Relaxed structures: amorphous Ge20Se50Te30

A learned potential made each cell by melting and quenching, and DFT then relaxed it at 0 K.

A cell of the glass, with its volume free (Ge20Se50Te30), relaxed in r2SCAN+rVV10:
100
Lattice="14.8874 0 0 0 14.8874 0 0 0 14.8874" pbc="T T T"
Te 0.246 11.654 0.132
Ge 3.648 5.919 0.178
Se 11.876 5.666 0.516
Se 14.395 2.769 0.591
Se 3.482 2.561 0.672
Te 1.084 14.27 0.776
Ge 6.93 7.437 0.908
Ge 9.456 13.731 1.118
Se 5.743 5.426 1.207
Se 10.173 1.128 1.27
Ge 1.518 3.442 1.721
Se 1.875 5.792 1.834
Se 8.975 6.673 1.841
Ge 9.916 8.843 1.887
Ge 6.852 0.856 2.037
Se 11.028 12.191 2.094
Se 6.154 9.228 2.242
Se 8.208 10.453 2.286
Se 7.433 13.479 2.341
Se 8.665 2.096 2.936
Se 4.862 1.072 3.333
Se 11.817 9.01 3.272
Te 2.893 9.045 3.493
Se 1.218 2.177 3.711
Te 12.672 0.293 4.021
Se 0.845 12.32 4.003
Se 4.77 12.09 4.21
Se 0.515 8.589 4.279
Te 10.841 13.186 4.411
Te 11.549 6.802 4.575
Te 6.519 3.719 4.681
Se 4.016 7.162 4.774
Ge 5.24 14.295 5.039
Te 14.552 5.307 5.152
Te 12.462 3.551 5.278
Se 7.685 7.656 5.26
Ge 2.771 12.462 5.433
Te 2.016 3.791 5.574
Ge 0.305 10.589 5.576
Te 14.422 14.685 6.069
Te 8.593 4.681 6.192
Se 7.289 14.075 6.189
Ge 5.592 7.891 6.425
Se 3.281 14.594 6.362
Se 13.009 10.581 6.474
Se 9.433 2.268 6.678
Se 9.069 10.875 6.665
Te 5.282 2.63 6.927
Se 11.148 7.502 6.983
Ge 9.013 8.532 7.018
Se 2.104 10.851 7.071
Ge 7.41 1.234 7.421
Se 5.434 9.991 7.506
Te 13.745 2.05 7.627
Te 14.421 6.776 7.726
Se 5.365 5.994 7.805
Te 2.717 6.218 7.804
Se 10.265 13.845 8.557
Ge 13.345 10.732 8.837
Ge 9.537 11.584 8.893
Se 8.302 7.783 9.149
Te 10.865 4.34 9.291
Se 14.385 12.803 9.297
Te 13.647 4.826 9.525
Ge 6.529 9.325 9.517
Te 2.597 2.171 9.661
Se 7.673 0.75 9.766
Se 0.244 1.267 9.813
Se 11.261 10.288 9.9
Te 2.37 4.867 10.23
Te 14.452 8.834 10.329
Te 7.498 11.47 10.596
Se 4.868 8.069 10.716
Te 11.537 14.324 10.762
Te 6.036 2.302 10.928
Te 7.322 4.702 11.069
Se 1.648 10.099 11.06
Ge 0.46 12.146 11.397
Ge 10.899 4.837 11.822
Se 11.425 7.16 11.832
Se 2.204 13.65 11.935
Se 12.645 3.324 12.462
Te 9.752 0.339 12.589
Se 4.777 11.131 12.585
Ge 5.213 8.818 12.935
Se 8.918 4.329 13.037
Te 0.343 6.365 13.085
Se 13.619 12.058 13.057
Te 0.771 0.48 13.153
Te 3.333 3.914 13.398
Se 7.387 8.188 13.588
Se 9.144 13.012 13.758
Ge 12.012 7.644 14.071
Ge 13.64 4.613 14.193
Se 14.268 8.34 14.338
Se 3.422 8.193 14.373
Se 6.544 1.175 14.586
Se 10.687 9.512 14.627
Te 4.506 14.419 14.646
Se 5.365 12.056 14.733

A cell of the glass, with its volume free (Ge20Se50Te30), relaxed in r2SCAN+rVV10:
100
Lattice="14.9615 0 0 0 14.9615 0 0 0 14.9615" pbc="T T T"
Te 13.974 7.006 0.035
Se 1.302 4.277 0.105
Se 10.304 11.577 0.2
Se 7.377 6.005 0.339
Se 11.012 14.837 0.496
Te 11.061 3.958 0.661
Se 4.844 3.103 0.91
Se 0.041 13.664 0.907
Se 7.309 13.897 0.994
Ge 8.868 0.707 1.1
Te 3.013 10.675 1.14
Se 7.055 9.648 1.649
Ge 2.925 4.224 1.851
Ge 5.893 4.972 1.875
Se 10.467 7.919 1.893
Ge 8.143 7.564 1.964
Se 3.814 14.804 2.071
Te 1.539 0.963 2.339
Se 3.969 6.335 2.299
Te 13.172 3.533 2.425
Te 13.952 6.721 3.09
Se 9.096 1.775 3.203
Se 1.79 11.614 3.156
Se 12.513 10.867 3.269
Se 0.536 8.74 3.688
Se 2.144 3.112 3.769
Se 7.233 4.59 3.804
Se 9.319 12.763 3.757
Ge 3.447 13.216 3.798
Se 12.771 14.478 3.815
Se 7.473 6.901 4.153
Se 5.307 11.791 4.274
Ge 11.552 12.588 4.556
Ge 8.806 14.908 4.698
Te 12.161 3.473 4.997
Ge 13.974 10.073 4.972
Se 6.544 0.28 5.253
Te 4.243 7.695 5.266
Ge 12.171 0.918 5.605
Se 2.748 14.601 5.651
Te 8.36 10.135 5.839
Te 1.61 6.853 5.852
Te 13.443 6.36 6.042
Se 0.36 11.808 6.004
Ge 5.989 13.096 6.129
Se 10.066 0.483 6.631
Se 12.889 8.804 6.646
Se 11.591 12.081 6.895
Se 8.082 3.654 7.158
Se 13.825 0.464 7.277
Se 7.8 12.115 7.32
Ge 13.719 13.028 7.317
Te 5.622 4.329 7.545
Te 4.75 9.212 7.533
Se 10.235 6.95 7.577
Te 7.389 8.179 7.574
Te 3.84 13.363 7.595
Se 2.231 5.16 7.791
Se 4.749 1.982 7.958
Te 1.341 9.22 8.397
Ge 9.445 4.915 8.624
Se 11.462 3.588 8.908
Se 14.387 12.738 9.56
Te 2.292 6.767 9.769
Se 9.224 9.924 9.81
Ge 10.092 7.692 9.875
Te 4.941 7.41 10.016
Te 12.939 9.955 10.234
Ge 4.968 1.876 10.314
Te 2.636 10.688 10.325
Te 12.855 14.681 10.527
Se 8.634 5.903 10.628
Te 1.091 1.693 10.862
Se 4.812 14.531 10.939
Se 7.154 2.58 11.023
Se 12.158 7.569 11.006
Se 10.837 10.956 11.234
Te 12.158 4.051 11.271
Te 3.215 3.254 11.64
Se 10.899 1.847 11.983
Te 9.041 14.133 12.114
Se 1.535 14.633 12.342
Te 1.329 9.364 12.354
Ge 7.319 0.999 12.796
Te 4.689 6.267 12.793
Se 12.861 13.454 12.757
Se 5.19 0.031 13.22
Se 6.637 11.435 13.242
Se 8.921 8.285 13.306
Se 4.823 8.667 13.597
Ge 14.62 14.702 13.809
Te 1.753 6.567 13.917
Se 14.01 2.022 14.128
Ge 8.403 12.666 14.194
Ge 11.668 1.811 14.267
Ge 7 9.337 14.253
Te 1.082 11.53 14.25
Te 13.046 9.557 14.432
Se 8.095 2.409 14.577
Ge 10.511 9.196 14.833

A cell of the glass, with its volume free (Ge20Se50Te30), relaxed in r2SCAN+rVV10:
100
Lattice="14.8846 0 0 0 14.8846 0 0 0 14.8846" pbc="T T T"
Se 6.585 5.896 0.342
Se 0.043 10.961 0.285
Ge 8.015 7.789 0.506
Te 5.655 13.863 0.93
Te 1.745 7.6 1.236
Te 1.26 13.04 1.185
Se 6.372 9.33 1.307
Se 13.868 4.779 1.396
Se 11.093 11.312 1.491
Ge 14.082 7.157 1.619
Ge 11.566 9.027 1.621
Se 3.635 0.531 1.709
Se 9.808 3.955 1.789
Se 9.808 7.474 2.026
Se 9.274 14.84 1.983
Te 3.448 11.559 2.091
Se 6.653 2.876 2.543
Se 12.835 1.62 2.634
Ge 12.032 3.866 2.624
Te 2.839 5.427 2.574
Se 12.985 8.315 3.404
Ge 4.853 1.604 3.465
Ge 10.953 0.469 3.601
Ge 7.928 1.142 3.573
Te 1.178 2.303 3.723
Ge 10.379 11.756 3.748
Se 8.063 12.237 3.706
Te 2.178 9.945 3.876
Se 6.885 8.384 4.497
Se 11.886 13.404 4.591
Se 1.008 14.808 4.679
Se 6.152 0.113 4.796
Se 11.626 4.862 4.758
Te 3.95 6.637 4.76
Se 3.383 2.822 4.869
Se 9.638 1.745 5.115
Ge 7.974 10.406 5.213
Te 8.587 6.704 5.403
Se 10.327 9.986 5.364
Se 13.362 4.018 6.08
Se 2.641 11.263 6.061
Te 14.811 7.383 6.301
Te 6.661 3.406 6.418
Te 12.863 1.582 6.59
Te 2.205 5.938 6.784
Te 0.273 11.515 6.903
Se 6.501 11.117 6.967
Te 1.077 0.398 7.168
Se 7.477 5.688 7.417
Te 3.709 14.381 7.688
Se 0.002 9.25 8.042
Se 9.231 13.774 8.398
Te 4.435 7.801 8.661
Ge 7.933 11.815 8.703
Te 6.805 2.032 8.764
Se 11.503 10.823 8.86
Te 11.365 1.648 9.123
Se 0.183 4.28 9.191
Se 9.352 9.948 9.326
Te 4.186 1.599 9.448
Se 11.192 4.81 9.566
Se 3.13 10.506 9.59
Se 12.779 14.443 9.615
Se 10.317 7.044 9.704
Ge 10.975 12.926 9.8
Se 6.417 8.693 10.103
Te 2.027 12.812 10.279
Ge 13.34 5.247 10.543
Se 6.521 12.557 10.482
Se 13.571 7.622 10.682
Ge 5.208 10.62 10.748
Se 0.701 0.993 10.829
Te 2.98 6.614 10.812
Se 14.675 11.621 10.893
Ge 0.744 3.316 11.293
Se 7.503 5.209 11.497
Te 9.484 1.164 11.582
Ge 9.336 6.595 11.833
Te 0.861 7.845 12.021
Se 2.882 3.927 12.091
Se 10.352 12.706 12.112
Se 13.792 4.09 12.567
Te 11.725 10.64 12.713
Se 4.492 10.421 13.022
Ge 0.575 0.171 13.088
Te 5.877 2.489 13.06
Te 8.674 8.941 13.102
Ge 13.957 11.905 13.17
Te 2.491 13.29 13.204
Se 10.951 5.768 13.384
Te 7.068 14.811 13.485
Se 10.806 1.726 13.687
Ge 7.544 4.317 13.7
Se 13.35 14.133 13.667
Ge 6.568 10.464 14.112
Te 3.084 2.458 14.343
Ge 9.87 3.807 14.288
Se 7.891 12.325 14.519
Se 0.542 1.906 14.682
Se 12.965 8.303 14.698

A cell of the glass, with its volume free (Ge20Se50Te30), relaxed in r2SCAN+rVV10:
100
Lattice="14.8901 0 0 0 14.8901 0 0 0 14.8901" pbc="T T T"
Ge 1.363 3.847 0.015
Te 8.803 14.127 0.266
Te 5.044 12.924 0.419
Ge 9.818 1.606 0.577
Se 12.416 12.128 0.771
Se 12.261 7.484 0.892
Se 3.052 5.178 1.066
Se 4.615 3.405 1.177
Ge 8.996 7.35 1.182
Se 0.316 2.274 1.504
Se 2.236 9.221 1.46
Se 6.673 7.458 1.665
Se 5.309 0.228 1.765
Se 10.658 8.952 1.867
Se 1.344 13.17 2.024
Se 9.538 5.317 2.336
Ge 14.226 11.907 2.273
Te 12.074 5.403 2.382
Te 7.432 13.774 2.635
Te 0.049 9.421 2.728
Ge 11.212 12.79 2.757
Se 9.991 2.073 2.887
Se 5.322 10.904 3.163
Te 11.808 0.339 3.428
Se 0.636 5.807 3.44
Se 9.387 11.541 3.368
Ge 0.719 3.431 3.507
Ge 3.455 9.475 3.506
Ge 6.432 7.74 4.035
Se 4.097 7.339 4.299
Se 13.06 12.284 4.29
Se 2.912 3.046 4.381
Te 6.576 4.102 4.522
Se 12.231 6.831 4.805
Se 6.816 9.967 4.768
Se 0.301 14.864 4.768
Se 3.953 14.191 4.942
Se 13.784 3.055 5.025
Se 1.812 10.471 4.989
Ge 14.086 5.397 5.318
Ge 2.348 0.984 5.356
Se 7.633 6.295 5.454
Te 13.148 9.086 6.316
Te 9.782 9.422 6.305
Te 9.587 1.492 6.366
Te 10.41 4.043 6.504
Te 0.867 8.101 6.605
Te 6.245 2.619 6.744
Se 3.615 10.782 6.739
Ge 3.037 13.046 6.814
Te 0.395 13.33 6.859
Te 7.342 13.028 7.431
Se 0.104 5.728 7.466
Te 9.848 11.901 7.602
Te 2.004 1.484 7.939
Ge 3.945 3.317 7.883
Te 3.396 5.884 8.074
Te 11.308 0.602 8.414
Te 9.426 7.621 8.531
Te 12.668 10.462 8.813
Se 5.814 6.133 8.933
Te 3.95 14.272 8.937
Te 11.797 3.62 9.017
Te 0.557 10.762 9.059
Te 5.768 11.868 9.429
Te 11.724 6.559 9.503
Se 4.482 2.679 10.119
Se 0.632 12.902 10.448
Te 3.182 8.148 10.63
Se 8.121 3.934 10.741
Ge 5.836 4.529 10.694
Se 12.655 0.016 10.894
Te 0.423 7.948 11.025
Se 8.01 9.462 11.113
Te 14.819 5.354 11.632
Se 11.557 3.635 11.719
Te 11.726 12.061 11.685
Se 6.447 12.906 11.696
Se 3.501 10.413 11.782
Se 9.163 0.459 11.95
Ge 11.345 1.385 12.274
Ge 14.203 12.435 12.379
Ge 7.926 2.387 12.549
Se 11.738 9.494 12.56
Ge 6.88 10.789 12.729
Se 5.182 5.344 12.83
Se 5.807 1.366 12.923
Ge 9.463 9.156 13.009
Se 2.323 2.604 13.147
Se 3.348 13.565 13.543
Se 14.719 14.466 13.481
Ge 4.569 3.224 13.701
Se 9.151 6.918 13.733
Se 4.855 9.919 13.653
Se 0.335 10.874 13.853
Se 14.469 5.248 14.162
Se 8.625 3.451 14.54
Se 8.422 10.701 14.524
Se 12.004 1.369 14.561
Ge 1.319 12.96 14.573

A cell of the glass, with its volume free (Ge20Se50Te30), relaxed in r2SCAN+rVV10:
100
Lattice="14.7902 0 0 0 14.7902 0 0 0 14.7902" pbc="T T T"
Ge 5.198 2.76 0.032
Se 9.781 6.321 0.262
Se 11.93 1.056 0.366
Se 6.425 0.757 0.455
Ge 8.419 1.715 1.307
Te 6.007 6.942 1.303
Se 0.109 4.249 1.384
Ge 11.691 5.537 1.391
Ge 10.867 13.989 1.438
Se 5.907 12.432 1.904
Se 3.959 3.448 2.026
Ge 8.502 7.336 2.015
Se 9.155 9.638 2.068
Ge 4.55 10.478 2.161
Se 7.595 3.699 2.304
Se 12.803 7.454 2.286
Se 2.044 7.223 2.443
Se 2.711 14.461 2.507
Ge 14.727 6.181 2.791
Se 12.085 12.503 2.825
Se 9.271 0.18 2.895
Se 11.479 3.841 3.06
Se 13.862 1.235 3.164
Se 5.429 8.555 3.217
Ge 3.897 1.524 3.415
Se 2.637 11.055 3.501
Ge 9.303 4.301 3.803
Ge 1.077 0.37 4.09
Se 5.983 0.741 4.229
Ge 1.973 8.889 4.155
Se 8.844 6.586 4.257
Ge 12.952 14.14 4.31
Te 9.301 10.078 4.595
Se 14.556 9.302 4.912
Se 14.693 5.293 4.994
Te 7.88 12.344 5.059
Se 2.349 2.089 5.162
Te 5.12 4.76 5.329
Se 0.145 13.35 5.346
Ge 6.601 2.623 5.575
Se 8.962 3.017 5.758
Se 3.27 7.758 5.805
Se 11.141 14.65 5.797
Se 5.557 11.657 5.939
Ge 14.092 7.292 6.148
Te 11.49 7.303 6.486
Se 13.856 2.174 7.138
Te 11.989 3.887 7.309
Te 6.509 5.743 7.489
Te 6.05 9.761 7.563
Se 6.387 1.668 7.751
Te 1.992 5.126 7.921
Te 3.257 9.224 7.876
Te 11.743 11.222 7.884
Te 12.122 13.952 8.017
Se 0.453 7.188 8.25
Te 3.425 0.306 8.445
Te 14.386 10.512 8.387
Te 8.226 13.643 8.444
Se 0.923 14.646 8.762
Te 8.453 11 8.945
Te 10.435 2.293 9.108
Te 11.163 7.911 9.208
Ge 14.684 1.931 9.347
Te 5.952 3.751 9.329
Se 4.416 13.225 9.854
Te 1.459 3.824 10.247
Te 9.13 4.263 10.562
Te 12.731 6.185 10.673
Se 14.109 9.504 10.706
Se 12.977 1.684 11.034
Te 8.64 14.732 10.983
Te 2.631 7.288 11.053
Se 3.299 9.768 11.188
Se 6.471 1.281 11.513
Se 7.214 7.008 11.475
Se 1.371 12.674 11.555
Se 12.123 13.029 11.637
Te 9.802 9.901 11.936
Ge 5.179 14.102 11.948
Ge 1.112 10.383 11.972
Se 10.997 5.065 12.148
Te 5.262 5.33 12.238
Se 14.693 1.105 12.643
Ge 14.245 13.557 12.598
Se 6.582 12.324 12.673
Te 3.68 2.691 12.766
Te 7.59 8.896 13.191
Se 11.755 9.51 13.582
Te 2.281 6.959 13.736
Ge 11.866 11.867 13.721
Se 3.707 14.167 13.85
Se 6.821 4.428 14.147
Te 0.424 9.004 14.109
Se 9.932 1.875 14.235
Ge 5.036 12.269 14.477
Se 13.197 4.635 14.565
Se 3.999 10.151 14.67
Se 13.926 12.54 14.734
Se 9.79 12.598 14.665

A cell of the glass, with its volume free (Ge20Se50Te30), relaxed in r2SCAN+rVV10:
100
Lattice="14.8791 0 0 0 14.8791 0 0 0 14.8791" pbc="T T T"
Se 0.364 6.214 0.213
Te 3.866 13.226 0.325
Te 2.866 2.432 0.369
Te 12.936 14.763 0.646
Te 0.931 14.428 0.668
Se 6.817 7.663 1.02
Se 13.562 9.001 1.022
Te 4.613 4.521 1.079
Te 12.884 11.644 1.059
Se 9.153 10.478 1.151
Te 5.771 0.079 1.425
Ge 8.265 5.796 1.492
Se 10.472 6.664 1.706
Se 10.967 2.968 1.93
Ge 7.725 9.224 2.581
Te 2.801 5.792 2.696
Te 1.839 11.662 2.735
Te 1.751 1.715 2.765
Te 13.042 1.653 2.768
Te 10.833 11.443 2.834
Se 13.895 5.007 2.968
Ge 11.487 4.989 3.083
Se 2.563 9.223 3.142
Se 6.157 10.858 3.265
Se 9.36 14.277 3.289
Se 8.297 1.576 3.569
Te 7.213 4.834 3.662
Te 4.454 14.837 3.922
Se 14.691 6.826 4.192
Te 2.773 3.761 4.548
Se 8.988 8.618 4.508
Ge 4.431 9.753 4.51
Se 13.358 13.434 4.686
Ge 6.621 0.94 5.126
Ge 8.795 6.309 5.088
Se 12.82 9.614 5.118
Se 4.933 7.559 5.345
Se 10.965 5.344 5.364
Te 1.554 12.229 5.411
Se 14.462 2.149 5.528
Ge 9.666 14.13 5.655
Se 3.949 11.502 6.08
Ge 12.539 11.737 6.115
Ge 13.175 0.351 6.31
Se 6.263 2.893 6.444
Te 0.893 5.859 6.406
Se 10.914 1.088 6.491
Se 10.207 11.983 6.487
Se 3.063 0.59 6.573
Se 7.482 14.178 6.61
Se 7.215 10.283 7.009
Ge 6.396 8.058 7.133
Te 1.257 8.451 7.231
Se 8.029 6.344 7.339
Ge 13.645 9.135 7.315
Ge 0.875 1.764 7.73
Ge 4.451 2.078 7.738
Se 13.662 11.376 8.183
Se 14.253 14.742 8.322
Se 12.056 7.754 8.393
Se 3.422 4.107 8.516
Te 13.633 4.237 8.514
Se 9.092 2.376 9.347
Se 5.455 8.123 9.347
Ge 6.689 10.172 9.312
Se 5.06 0.743 9.605
Se 9.52 13.823 9.742
Se 5.61 12.213 9.771
Te 13.702 6.621 9.968
Se 7.479 3.905 10.094
Se 8.778 9.846 10.433
Se 12.671 2.917 10.524
Te 2.466 9.788 10.497
Ge 2.721 3.393 10.684
Se 1.519 1.349 10.892
Ge 6.06 2.3 11.074
Ge 9.21 0.8 11.17
Te 0.56 11.772 11.245
Te 10.853 12.257 11.277
Se 1.122 4.893 11.562
Ge 14.696 2.874 11.747
Te 9.775 6.574 11.802
Te 12.952 9.469 11.857
Te 12.638 14.223 11.971
Ge 5.22 11.943 12.092
Se 4.491 3.613 12.261
Se 3.948 9.951 12.511
Se 7.286 0.965 12.584
Se 3.995 13.896 12.726
Te 7.81 9.392 12.762
Se 10.797 0.819 12.96
Te 9.988 4.189 13.137
Se 7.147 11.765 13.452
Se 1.421 7.664 13.562
Te 11.459 7.892 13.657
Se 0.78 11.567 13.746
Ge 14.676 9.369 13.843
Te 13.189 5.159 13.944
Se 14.147 2.686 14.024
Se 7.91 4.176 14.652
